Relaxed point defects in Sc2Ag2Zn15 (R-3m)

Each is one defect in a periodic cell, named by the atoms that it adds and removes. Nearby atoms may have rearranged, and its site needn't be the most stable one. Unless it was free, the lattice is the bulk crystal's, which may come from another functional.

One Zn vacancy (Ag8Sc8Zn59), relaxed in r2SCAN:
75
Lattice="0 10.2 4.2876 8.8335 -5.1 4.2876 8.8335 5.1 -4.2876" pbc="T T T"
Ag 8.825 5.103 -2.888
Zn 8.833 2.55 -2.144
Zn 11.04 6.358 -2.118
Zn 6.532 3.772 -1.981
Zn 11.119 3.787 -1.959
Zn 8.825 7.745 -1.965
Sc 13.25 2.511 -0.164
Sc 4.417 2.55 -0.102
Sc 8.811 10.207 -0.132
Zn 2.693 0 0
Zn 6.141 0 0
Zn 11.499 0 0
Zn 15.001 0 0
Zn 1.347 2.318 0.008
Zn 7.487 2.318 0.008
Zn 10.169 2.318 0.005
Zn 16.332 2.318 0.005
Zn 3.064 5.309 0.005
Zn 5.769 5.309 0.005
Zn 10.592 7.636 0.012
Zn 7.075 7.664 -0.012
Sc 8.856 5.093 0.132
Zn 11.98 5.299 0.096
Zn 14.52 5.299 0.096
Ag 8.842 0.003 1.399
Ag 13.25 7.51 1.439
Ag 4.417 7.652 1.357
Zn 4.417 -0.091 2.007
Zn 13.25 -0.065 1.984
Zn 2.123 3.864 1.992
Zn 6.71 3.864 1.992
Zn 11.003 3.888 1.971
Zn 15.498 3.888 1.971
Zn 8.842 7.555 1.965
Zn 6.548 11.513 1.959
Zn 11.135 11.528 1.981
Zn 8.833 -2.55 2.144
Zn 11.07 1.295 2.146
Zn 15.43 1.295 2.146
Zn 4.417 5.1 2.144
Zn 6.627 8.942 2.118
Zn 11.07 8.905 2.142
Zn 15.43 8.905 2.142
Zn 6.627 1.258 2.17
Zn 6.548 -1.313 2.328
Zn 11.135 -1.328 2.307
Zn 8.842 2.645 2.323
Zn 2.123 6.336 2.296
Zn 6.71 6.336 2.296
Zn 11.003 6.312 2.316
Zn 15.498 6.312 2.316
Zn 4.417 10.291 2.281
Zn 13.25 10.265 2.304
Ag 13.25 2.69 2.849
Ag 4.417 2.548 2.931
Ag 8.842 10.197 2.888
Zn 11.98 4.901 4.191
Zn 14.52 4.901 4.191
Sc 8.856 5.107 4.156
Zn 7.075 2.536 4.3
Zn 10.592 2.564 4.276
Zn 3.064 4.891 4.282
Zn 5.769 4.891 4.282
Zn 1.347 7.882 4.28
Zn 7.487 7.882 4.28
Zn 10.169 7.882 4.282
Zn 16.332 7.882 4.282
Sc 8.811 -0.007 4.42
Sc 4.417 7.65 4.389
Sc 13.25 7.689 4.452
Zn 11.119 6.413 6.247
Zn 8.825 2.455 6.252
Zn 6.532 6.428 6.268
Zn 11.04 3.842 6.405
Ag 8.825 5.097 7.176
